Relaxed structures: Pnma PtSi(101) on Fm-3m YH2(110)

2 cells of PtSi(101) on 3 of YH2(110), with [010] along [1-10]; the film is strained by +1.8% and −4.6% in the plane and +0.8% along its normal. The learned potential PET-MAD placed the film on the substrate, for up to three pairs of terminations. DFT then relaxed up to 6 Å on each side of the interface, with the rest of the substrate held and the rest of the film rigid, and the same atoms of each slab alone.

The interface (42 H, 24 Pt, 24 Si and 21 Y atoms), relaxed in r2SCAN+rVV10:
111
Lattice="3.671 0 0 0 15.5748 0 0 0 38.4" pbc="T T F"
H 1.843 1.233 7.215
H 1.847 3.96 7.215
H 1.843 6.424 7.215
H 1.847 9.152 7.215
H 1.843 11.616 7.215
H 1.847 14.344 7.215
Y 0.011 5.189 7.528
Y 0.011 10.381 7.528
Y 0.011 15.573 7.528
Y 1.84 2.595 9.129
Y 1.84 7.787 9.129
Y 1.84 12.979 9.129
H 0.004 1.316 9.184
H 0.002 3.877 9.187
H 0.004 6.507 9.184
H 0.002 9.069 9.187
H 0.004 11.699 9.184
H 0.002 14.26 9.187
Y 0.001 -0.001 11.028
H 1.835 1.317 11.017
H 1.835 3.877 11.013
Y 0.001 5.191 11.028
H 1.835 6.508 11.017
H 1.835 9.068 11.013
Y 0.001 10.382 11.028
H 1.835 11.7 11.017
H 1.835 14.26 11.013
H 0 1.298 12.849
Y 1.835 2.596 12.849
H 0 3.894 12.849
H 0 6.49 12.849
Y 1.835 7.787 12.849
H 0 9.085 12.849
H 0 11.681 12.849
Y 1.835 12.979 12.849
H 0 14.277 12.849
Y 3.67 0.017 14.645
H 1.834 11.623 14.649
H 1.834 14.276 14.646
H 1.834 1.332 14.675
H 1.834 3.935 14.709
Y 3.67 5.202 14.683
H 1.834 9.042 14.744
Y 3.67 10.354 14.706
H 1.834 6.5 14.753
H 3.669 1.4 16.426
Y 1.833 12.968 16.412
H 3.669 14.163 16.363
Y 1.833 2.601 16.49
H 3.669 6.486 16.599
H 3.669 9.061 16.564
H 3.669 11.636 16.622
H 3.669 3.974 16.698
Y 1.833 7.765 16.652
H 1.833 5.971 17.803
H 1.833 9.416 17.948
H 1.832 1.187 18.117
H 1.832 14.318 18.051
Y 3.667 15.528 18.055
Y 3.668 10.286 18.457
Y 3.668 5.339 18.619
H 1.833 3.775 18.747
H 1.832 11.939 18.797
Pt 1.832 3.785 20.44
Pt 3.669 7.77 20.379
Pt 1.832 11.629 20.477
Si 1.832 1.441 20.58
Si 1.833 9.246 20.628
Pt 3.668 15.557 20.763
Si 1.832 6.197 21.087
Si 1.832 13.919 21.252
Si 3.668 4.156 21.984
Si 3.668 11.956 22.011
Si 3.67 8.768 22.68
Si 3.67 0.999 22.906
Pt 3.664 6.422 22.906
Pt 1.836 2.565 22.98
Pt 1.835 10.308 22.955
Pt 3.666 14.167 23.074
Pt 0.001 4.16 24.51
Pt 1.829 8.032 24.534
Pt 3.67 11.88 24.529
Pt 1.83 0.257 24.572
Si 1.835 5.695 24.683
Si 1.833 13.455 24.732
Si 1.83 2.535 25.434
Si 1.83 10.322 25.434
Si 3.667 0.518 26.165
Si 3.667 8.306 26.165
Si 3.668 5.147 26.878
Si 3.668 12.934 26.878
Pt 3.66 2.793 27.012
Pt 3.66 10.581 27.012
Pt 1.832 6.694 27.054
Pt 1.832 14.481 27.054
Pt 0 0.508 28.585
Pt 1.827 4.367 28.577
Pt 0 8.295 28.585
Pt 1.827 12.155 28.577
Si 1.836 1.994 28.898
Si 1.836 9.782 28.898
Si 1.829 6.615 29.566
Si 1.829 14.402 29.566
Si 3.666 4.513 30.369
Si 3.666 12.301 30.369
Pt 1.824 2.897 31.046
Pt 3.661 6.803 31.014
Pt 1.824 10.685 31.046
Pt 3.661 14.591 31.014
Si 3.661 1.39 31.209
Si 3.661 9.177 31.209

The strained slab of Pnma PtSi(101) alone (24 Pt and 24 Si atoms), relaxed in r2SCAN+rVV10:
48
Lattice="3.671 0 0 0 15.5748 0 0 0 24" pbc="T T F"
Si 1.833 1.574 6.506
Si 1.833 9.362 6.507
Pt 3.67 0.112 6.73
Pt 3.669 7.9 6.73
Pt 1.829 3.925 6.775
Pt 1.829 11.712 6.775
Si 1.831 6.211 7.463
Si 1.831 13.999 7.463
Si 3.666 4.137 8.214
Si 3.666 11.924 8.214
Si 0.003 0.968 8.9
Si 0.003 8.756 8.9
Pt 1.841 2.448 9.222
Pt 3.664 6.402 9.197
Pt 1.841 10.236 9.222
Pt 3.664 14.19 9.197
Pt 0.003 4.083 10.745
Pt 0.003 11.871 10.745
Pt 1.829 0.196 10.807
Pt 1.829 7.983 10.807
Si 1.836 5.634 10.897
Si 1.835 13.421 10.897
Si 1.83 2.492 11.638
Si 1.83 10.28 11.638
Si 3.667 0.476 12.368
Si 3.667 8.263 12.368
Si 3.668 5.104 13.082
Si 3.668 12.892 13.082
Pt 3.66 2.751 13.216
Pt 3.66 10.538 13.216
Pt 1.832 6.651 13.258
Pt 1.832 14.439 13.258
Pt 0 0.466 14.789
Pt 1.827 4.325 14.781
Pt 0 8.253 14.789
Pt 1.827 12.112 14.781
Si 1.836 1.952 15.102
Si 1.836 9.739 15.102
Si 1.829 6.572 15.77
Si 1.829 14.36 15.77
Si 3.666 4.471 16.573
Si 3.666 12.258 16.573
Pt 1.824 2.855 17.25
Pt 3.662 6.761 17.218
Pt 1.824 10.642 17.25
Pt 3.662 14.548 17.218
Si 3.661 1.347 17.413
Si 3.661 9.135 17.413
